Relaxed structures: amorphous Si67Mg28Al5 oxide

A learned potential made each cell by melting and quenching, and DFT then relaxed it at 0 K.

A cell of the glass, with its volume free (Al2Mg10O63Si25), relaxed in r2SCAN+rVV10:
100
Lattice="11.0309 0 0 0 11.0309 0 0 0 11.0309" pbc="T T T"
O 8.009 6.124 0.063
Si 7.037 7.416 0.075
Mg 2.582 1.831 0.252
Si 5.586 2.174 0.478
O 10.461 6.91 0.493
Si 1.09 7.174 0.526
O 9.823 4.346 0.983
Si 9.324 5.821 1.014
Mg 10.364 2.571 1.059
O 8.025 10.349 1.19
O 6.848 1.658 1.297
O 2.77 10.843 1.336
O 4.409 2.688 1.493
O 6.536 7.969 1.467
O 1.252 2.36 1.6
O 1.776 7.104 1.978
Si 7.865 0.666 2.052
O 9.288 1.388 2.272
O 8.94 6.405 2.476
Si 2.897 10.695 2.94
Si 4.403 3.303 3.033
O 4.693 4.824 3.114
Al 5.934 7.926 3.067
Si 1.532 2.286 3.179
O 7.558 4.278 3.232
O 4.256 7.389 3.234
Si 2.67 7.623 3.234
O 4.408 0.1 3.377
O 2.432 9.227 3.447
O 7.229 0.375 3.501
O 2.927 2.971 3.625
O 1.809 0.701 3.695
Si 8.106 5.794 3.719
O 5.645 2.516 3.831
O 0.19 2.847 3.908
O 6.768 6.667 3.976
Mg 9.771 1.491 4.109
O 6.024 9.251 4.136
Si 5.834 10.814 4.158
Si 6.897 3.382 4.379
O 2.053 6.74 4.46
Mg 5.032 5.908 4.619
Mg 10.52 4.412 4.79
O 9.05 5.509 4.949
O 8.217 2.577 5.103
O 5.842 0.437 5.634
O 10.58 0.65 5.592
O 6.319 4.3 5.61
O 10.994 7.569 5.844
Si 1.268 6.639 5.857
Mg 1.536 0.657 5.976
O 0.883 5.031 6.055
O 4.444 6.313 6.325
O 3.379 0.24 6.529
O 1.578 2.494 6.669
Si 8.686 2.616 6.705
Si 4.812 0.926 6.777
O 10.105 3.418 6.774
O 1.136 9.73 6.812
O 9.561 9.611 6.929
Si 9.948 0.134 6.975
O 4.99 2.544 6.97
Si 0.726 3.71 7.122
O 2.159 7.127 7.112
Si 10.926 8.673 7.071
O 8.653 1.1 7.247
Si 6.02 3.803 7.161
Si 3.647 6.658 7.604
Mg 2.86 9.666 7.634
O 7.537 3.221 7.679
O 5.342 0.321 8.186
O 10.906 0.559 8.232
O 5.696 4.897 8.198
O 4.092 8.05 8.422
O 10.869 7.933 8.461
O 0.937 4.314 8.615
O 3.329 5.589 8.816
O 3.203 10.467 9.441
Mg 7.847 2.23 9.63
Si 2.116 4.805 9.633
Si 4.791 10.915 9.611
Si 10.687 0.6 9.839
O 7.331 0.376 9.888
Mg 4.893 4.605 9.853
Si 4.564 8.192 10.027
Mg 10.132 8.347 10.105
O 5.49 9.541 10.116
O 9.727 10.307 10.197
O 9.81 1.898 10.284
O 2.972 3.612 10.298
O 5.647 6.969 10.287
O 7.976 8.582 10.342
O 6.169 3.203 10.429
O 1.09 0.433 10.558
Si 8.107 10.234 10.602
O 4.657 1.065 10.725
O 1.6 5.926 10.667
Al 2.226 9.912 10.923
O 3.35 8.362 11.027
O 0.92 8.703 10.998

A cell of the glass, with its volume free (Al2Mg11O64Si25), relaxed in r2SCAN+rVV10:
102
Lattice="10.8886 0 0 0 10.8886 0 0 0 10.8886" pbc="T T T"
O 4.73 10.307 0.023
O 5.35 2.138 0.13
Si 4.982 0.751 0.892
Si 2.198 4.715 1.033
O 2.416 3.107 1.218
Si 7 7.597 1.175
Si 10.446 0.627 1.43
O 8.356 6.66 1.419
O 2.761 9.163 1.374
Mg 5.298 4.947 1.5
O 8.659 4.083 1.648
Mg 3.772 7.415 1.609
O 3.428 5.476 1.693
O 5.682 6.888 1.729
O 1.14 0.784 1.808
O 3.651 0.91 1.821
Mg 7.609 2.465 1.807
O 0.796 5.012 1.752
O 6.269 0.676 1.947
O 7.518 8.938 1.94
O 9.833 10.111 1.88
Si 2.387 1.876 2.238
O 9.628 1.693 2.384
Si 8.629 5.443 2.464
O 6.035 3.468 2.617
Mg 2.318 10.275 2.812
Si 8.69 9.529 2.888
Si 0.389 5.043 3.321
O 9.931 5.914 3.347
O 5.316 9.473 3.323
Si 6.185 10.853 3.476
O 7.436 5.37 3.601
O 3.512 7.615 3.705
O 2.347 1.816 3.808
O 10.847 3.567 3.842
O 7.8 10.629 3.783
Si 9.742 2.396 3.932
Si 6.863 3.898 3.947
O 9.572 8.71 3.907
O 8.141 2.809 4.031
O 1.646 5.647 4.126
Si 4.254 8.925 4.448
O 5.465 0.843 4.578
O 3.068 10.015 4.583
Si 2.97 6.377 4.701
O 4.247 5.475 4.944
O 10.147 1.474 5.19
Mg 3.147 0.97 5.411
O 6.16 3.764 5.388
Al 9.451 8.063 5.475
O 8.095 7.003 5.553
O 5.079 8.503 5.764
O 2.558 7.169 6.048
Mg 5.836 1.95 6.066
Mg 8.939 0.401 6.243
O 10.824 7.348 6.217
Al 5.172 4.968 6.317
O 4.033 2.312 6.557
O 8.888 9.384 6.585
Si 8.012 6.204 6.902
O 7.372 1.268 6.995
Si 1.292 7.445 7.017
O 2.006 0.471 7.104
Mg 0.51 1.748 7.071
O 9.203 5.151 7.166
O 6.568 5.566 7.226
O 1.635 3.256 7.314
Si 5.125 8.672 7.407
Si 3.183 3.226 7.609
O 3.966 4.709 7.599
O 1.474 8.882 7.692
O 4.005 9.799 7.702
O 6.56 9.355 7.809
O 10.033 0.675 8.013
Si 8.113 8.964 7.965
Si 2.441 10.13 8.037
O 8.239 7.347 8.135
O 1.547 6.354 8.237
O 4.939 7.278 8.164
Si 7.533 2.009 8.414
O 8.815 2.968 8.363
O 6.172 2.846 8.657
Si 9.199 4.485 8.668
Mg 3.491 6.276 9.052
O 3.59 2.769 9.17
O 10.712 4.491 9.236
Mg 6.381 6.19 9.239
O 8.908 9.572 9.266
Si 9.361 0.263 9.411
O 7.89 1.004 9.648
O 8.158 5.243 9.617
Si 0.715 5.801 9.563
O 2.411 10.206 9.687
Si 5.028 3.176 9.777
O 10.782 6.952 10.236
O 5.199 4.714 10.311
Mg 8.901 6.974 10.28
O 2.062 5.214 10.363
O 3.631 7.795 10.418
O 7.016 7.665 10.466
O 10.225 0.714 10.725
Si 3.338 9.353 10.742

A cell of the glass, with its volume free (Al2Mg10O63Si25), relaxed in r2SCAN+rVV10:
100
Lattice="10.9247 0 0 0 10.9247 0 0 0 10.9247" pbc="T T T"
O 5.931 2.467 0.332
O 6.03 7.07 0.254
O 4.071 0.344 0.503
O 8.274 1.219 0.471
O 8.827 6.225 0.465
Si 7.483 2.634 0.671
O 1.934 9.323 0.657
O 9.268 9.512 0.918
O 1.54 0.847 1.013
Mg 4.149 2.354 1.242
Si 1.34 4.055 1.222
Si 2.778 10.687 1.201
Si 8.715 0.006 1.44
O 0.108 2.977 1.548
Mg 8.856 7.706 1.548
O 2.764 3.585 1.661
O 0.922 5.457 1.839
Si 5.894 6.87 1.856
Mg 0.16 9.349 1.906
O 10.139 0.543 2.107
Si 0.503 1.515 2.118
O 7.727 3.112 2.201
O 6.442 5.39 2.171
O 4.446 7.087 2.433
O 10.553 7.561 2.374
O 7.014 7.983 2.421
O 7.433 10.643 2.435
O 2.965 10.529 2.802
Si 7.014 4.225 3.135
Si 0.493 6.422 3.073
Si 7.239 9.333 3.391
O 1.266 1.491 3.538
O 3.788 2.048 3.591
O 1.824 7.108 3.733
Al 3.512 6.587 3.826
Si 2.72 0.82 3.93
O 5.821 3.522 3.94
O 0.411 9.665 3.865
O 8.72 9.026 3.97
O 8.083 4.896 4.117
O 3.614 4.888 4.155
O 10.607 5.58 4.208
Si 4.27 3.452 4.401
O 6.037 9.446 4.441
O 9.426 0.507 4.614
Si 9.951 9.903 4.647
Mg 2.068 8.971 4.774
Si 9.466 4.696 4.933
O 9.932 3.149 4.979
O 3.92 7.935 4.957
O 2.804 10.912 5.27
Si 5.353 8.416 5.547
Si 9.311 1.768 5.644
O 4.091 3.037 5.936
O 6.313 7.205 5.863
O 7.822 2.028 6.098
O 10.111 9.286 6.132
O 9.056 5.283 6.429
O 1.979 8.821 6.738
O 10.369 1.278 6.812
O 5.087 9.363 6.945
Mg 7.436 6.312 7.007
O 0.53 6.562 6.98
O 7.681 9.696 7.038
Mg 3.152 10.371 7.148
Si 9.177 9.165 7.435
Si 3.96 2.73 7.503
Si 1.585 7.558 7.617
Al 10.013 6.09 7.689
O 3.389 1.251 7.841
Mg 7.083 1.918 7.82
O 9.029 7.584 7.823
O 2.86 6.589 7.897
Si 6.357 9.756 7.976
O 2.783 3.747 8.128
O 5.392 2.844 8.252
Si 10.007 0.921 8.358
O 9.753 10.223 8.536
O 6.151 0.263 8.626
O 5.229 6.522 8.674
O 8.803 1.905 8.795
O 9.848 5.032 9.116
O 6.631 8.617 9.13
O 7.481 5.97 9.17
Si 3.724 6.515 9.226
O 1.1 8.033 9.167
O 2.628 10.163 9.182
O 0.292 1.458 9.309
Mg 2.151 1.088 9.416
Si 6.373 7.115 9.634
Si 2.731 3.879 9.747
Mg 5.022 1.4 9.765
Mg 10.21 3.093 9.801
Si 2.247 8.851 9.994
O 3.504 7.835 10.147
O 3.511 5.227 10.173
Si 8.616 5.292 10.178
O 3.341 2.479 10.261
O 1.218 4.027 10.445
O 8.309 3.733 10.643

A cell of the glass, with its volume free (Al2Mg11O64Si25), relaxed in r2SCAN+rVV10:
102
Lattice="10.9712 0 0 0 10.9712 0 0 0 10.9712" pbc="T T T"
Si 9.203 8.443 0.2
Si 10.41 0.134 0.262
O 3.627 0.219 0.271
O 9.451 6.872 0.358
Si 3.565 3.492 0.666
O 5.251 9.292 0.716
O 7.084 1.46 0.792
O 10.258 9.552 0.789
O 2.506 6.932 0.902
Si 6.323 8.107 0.947
O 7.782 8.804 0.858
O 0.381 5.372 1.039
O 6.544 4.589 1.051
O 10.143 1.272 1.359
Si 4.391 10.445 1.506
O 4.298 2.622 1.764
O 2.581 4.33 1.775
Si 1.769 5.71 1.797
Si 6.696 1.25 2.29
O 6.182 7.385 2.361
O 3.24 9.791 2.398
O 5.378 0.311 2.456
Si 6.894 4.283 2.525
O 8.449 4.744 2.602
O 1.461 1.502 2.658
Si 10.889 1.852 2.703
O 10.654 3.441 2.955
Mg 2.662 8.084 2.977
O 6.738 2.729 3.136
O 7.784 0.428 3.207
Mg 2.932 2.831 3.258
O 1.747 6.364 3.261
Mg 2.16 10.895 3.613
Si 9.59 4.422 3.659
O 6.061 5.114 3.678
Si 5.716 6.714 3.757
O 4.122 6.952 3.863
O 10.206 1.145 3.999
O 1.556 9.141 4.302
O 3.281 1.218 4.448
Si 8.787 0.498 4.456
O 10.119 5.638 4.572
O 2.465 4.209 4.68
Al 2.902 5.902 4.742
O 9.228 9.98 4.918
O 8.79 3.762 5.001
O 6.538 7.388 4.967
Mg 6.948 2.803 5.203
O 8.15 1.302 5.71
O 4.842 2.772 5.741
Si 1.428 8.574 5.803
Si 3.64 1.614 5.937
Si 9.405 4.992 6.025
O 2.285 7.178 5.965
O 4.243 5.5 6.12
O 10.84 8.476 6.344
Si 9.465 9.317 6.349
Mg 1.677 3.907 6.389
O 8.343 6.129 6.429
Si 7.202 7.255 6.448
O 4.278 0.335 6.741
Si 4.887 4.134 6.725
O 2.392 2.148 6.804
O 6.556 4.105 6.759
O 10.877 4.784 6.76
O 8.109 8.573 6.794
O 2.113 9.692 6.784
Mg 9.124 1.703 7.43
Mg 3.977 7.132 7.376
O 8.925 3.99 7.54
O 6.056 7.198 7.564
Si 3.386 10.266 7.602
O 9.461 10.5 7.567
O 4.327 3.821 8.148
O 4.263 9.047 8.131
Si 7.402 3.821 8.173
O 10.751 2.396 8.303
Si 10.771 4.045 8.313
O 1.463 4.197 8.407
O 7.463 2.232 8.503
O 2.702 0.199 8.831
Mg 1.841 2.172 8.755
Mg 5.955 8.565 8.979
Si 8.708 10.098 8.984
O 7.108 10.241 9.082
O 3.182 6.69 9.192
Mg 3.093 4.656 9.305
O 6.933 4.809 9.297
O 9.18 8.667 9.541
O 10.183 4.863 9.625
O 9.279 0.295 10.027
Mg 7.091 1.087 9.977
O 0.709 7.011 9.978
Si 2.258 7.414 10.288
O 2.355 9.024 10.349
O 2.67 2.908 10.426
Si 2.412 10.628 10.35
Al 5.955 5.331 10.615
O 6.096 7.147 10.617
O 0.947 0.288 10.655
Si 10.647 5.976 10.69
O 4.316 4.747 10.842

A cell of the glass, with its volume free (Al2Mg10O63Si25), relaxed in r2SCAN+rVV10:
100
Lattice="10.9498 0 0 0 10.9498 0 0 0 10.9498" pbc="T T T"
Al 8.777 4.332 0.216
Si 7.828 9.68 0.16
O 9.757 2.875 0.465
O 3.482 4.786 0.569
O 1.482 3.012 0.807
Mg 9.378 7.115 0.994
O 4.578 9.736 0.994
O 2.043 9.905 1.417
Si 2.3 4.206 1.497
O 8.114 5.42 1.508
O 10.302 10.372 1.515
O 1.249 5.422 1.702
O 7.328 9.733 1.717
O 3.417 1.049 1.836
O 0.391 7.932 1.806
Mg 8.987 1.074 1.868
Si 3.489 10.385 1.992
Si 0.579 9.565 2.102
Si 1.006 6.659 2.693
O 3.03 3.567 2.803
O 8.674 7.892 2.861
O 9.201 3.802 2.985
Si 7.92 4.772 3.007
O 7.482 1.509 3.146
Si 7.499 9.02 3.144
O 10.555 1.654 3.157
Si 3.39 2.013 3.168
O 6.543 3.978 3.208
O 2.377 7.012 3.432
O 10.624 6.318 3.545
O 3.878 9.969 3.485
O 6.057 8.425 3.578
O 4.878 1.972 3.726
O 0.722 9.964 3.675
Si 6.423 2.453 3.855
Si 10.269 3.085 3.949
Si 9.279 6.968 4.137
Al 0.716 0.73 4.153
O 2.297 1.462 4.222
O 0.648 3.863 4.236
O 8.126 5.832 4.234
O 8.028 9.871 4.415
Si 4.908 9.187 4.47
Si 2.644 7.244 5.071
O 4.069 8.067 5.235
O 9.421 2.671 5.299
Mg 2.145 3.99 5.411
O 9.54 7.864 5.396
O 5.692 10.253 5.445
O 6.439 2.732 5.504
Mg 0.065 9.298 5.527
O 1.413 8.033 5.604
O 10.744 0.434 5.653
O 2.94 5.789 5.714
Si 7.286 10.187 5.87
Si 9.524 1.37 6.256
O 8.134 0.53 6.387
O 3.913 3.444 6.528
Si 5.449 2.952 6.748
O 1.121 3.436 6.99
O 7.393 9.054 7.028
Mg 4.19 5.512 7.168
Mg 9.101 8.141 7.215
O 10.652 9.283 7.482
O 5.454 1.636 7.726
O 9.902 2.013 7.715
O 6.007 4.251 7.715
Si 10.764 3.389 7.913
O 9.829 4.71 7.97
O 4.776 7.368 8.01
O 2.21 8.112 8.067
Mg 2.515 3.218 8.331
O 8.292 6.812 8.418
Mg 6.632 7.855 8.443
Si 0.674 8.475 8.487
O 10.872 7.035 8.643
O 3.265 4.939 8.84
Si 9.628 6.026 8.906
Si 3.569 7.993 8.884
O 3.158 1.487 9.141
Si 4.773 1.636 9.21
O 0.56 3.339 9.396
Si 6.194 4.206 9.38
O 3.903 9.54 9.411
O 0.839 9.4 9.801
O 5.176 3.043 9.889
O 7.66 3.974 9.907
Mg 2.059 10.943 9.935
O 5.539 5.569 10.004
O 5.425 0.523 10.164
Si 3.89 5.571 10.186
O 6.48 9.115 10.196
O 3.446 7.141 10.274
O 0.48 0.983 10.46
O 9.704 5.693 10.501
Si 5.093 9.948 10.453
Mg 10.221 10.396 10.48
O 8.383 0.193 10.806
Si 0.277 2.525 10.798
O 8.954 8.591 10.775

A cell of the glass, with its volume free (Al2Mg10O63Si25), relaxed in r2SCAN+rVV10:
100
Lattice="10.8712 0 0 0 10.8712 0 0 0 10.8712" pbc="T T T"
O 6.679 3.051 0.104
O 4.052 3.074 0.23
O 2.248 5.047 0.302
O 1.715 10.339 0.316
Mg 0.563 3.88 0.519
Mg 5.98 6.254 0.452
Si 8.095 3.569 0.659
O 7.954 5.212 0.727
O 5.255 0.903 0.788
Si 1.032 0.892 0.851
Si 9.215 6.331 0.859
O 2.13 7.72 0.855
Si 6.357 10.606 0.939
Si 5.374 2.499 0.953
O 7.841 0.339 1.054
O 10.334 0.765 1.25
O 10.615 5.652 1.266
O 4.888 7.594 1.425
Si 2.002 9.182 1.497
Mg 3.352 6.251 1.685
O 8.629 7.524 1.705
O 5.108 5.138 1.8
Si 8.925 1.136 1.938
O 8.572 2.724 1.95
O 1.845 1.133 2.23
O 3.403 9.617 2.154
O 6.058 9.74 2.275
O 5.705 2.795 2.52
O 0.653 3.457 2.453
Si 4.761 8.757 2.519
O 0.712 9.278 2.474
Si 5.749 4.356 3.035
Si 1.684 2.451 3.143
Mg 0.376 5.345 3.199
O 3.131 3.172 3.282
O 7.281 4.727 3.373
O 8.794 0.699 3.479
O 2.451 5.69 3.455
Mg 8.839 7.905 3.533
O 10.833 7.264 4.029
O 4.561 8.289 4.042
Si 0.514 8.787 4.01
Si 3.285 4.523 4.2
O 4.883 4.716 4.358
O 9.788 4.85 4.442
O 9.9 9.486 4.48
Si 8.22 5.156 4.611
O 1.318 2.029 4.685
O 1.811 9.107 4.838
O 8.209 6.767 4.895
Si 9.025 10.834 4.868
Al 3.421 8.607 5.314
O 7.633 10.335 5.572
O 2.768 4.046 5.677
Mg 10.076 6.444 5.776
O 9.804 0.899 5.92
Si 2.215 2.518 5.943
O 7.707 4.463 6.002
O 3.448 1.522 6.226
O 3.068 7.227 6.414
O 3.965 9.776 6.439
O 0.816 5.549 6.584
O 0.412 7.992 6.982
Si 4.112 0.33 7.102
Si 1.652 6.862 7.075
Si 7.018 10.568 7.086
O 5.723 0.657 7.177
O 1.386 2.72 7.313
Si 7.437 5.175 7.426
Si 9.724 0.808 7.538
O 8.568 6.453 7.621
O 5.985 5.686 7.682
O 6.645 9.161 7.805
O 8.234 0.338 7.943
Al 1.466 4.443 7.949
O 0.036 10.62 7.962
O 9.932 2.195 8.274
Mg 4.327 6.438 8.275
Si 0.05 9.019 8.258
O 8.164 4.167 8.526
O 2.12 6.227 8.525
O 3.358 0.334 8.572
O 9.368 8.711 8.622
O 2.889 3.809 8.931
Mg 2.278 1.919 8.981
Si 9.587 3.576 8.995
Si 8.602 7.34 8.987
O 0.075 4.462 9.062
O 4.505 8.285 9.137
Si 6.046 8.726 9.249
O 1.178 8.591 9.299
Mg 2.932 9.509 9.51
O 7.098 7.48 9.683
O 4.576 5.569 10.073
O 9.558 6.708 10.146
Si 3.504 4.403 10.328
Mg 1.204 6.704 10.341
O 6.253 9.807 10.411
O 1.221 2.043 10.621
O 9.404 3.295 10.596
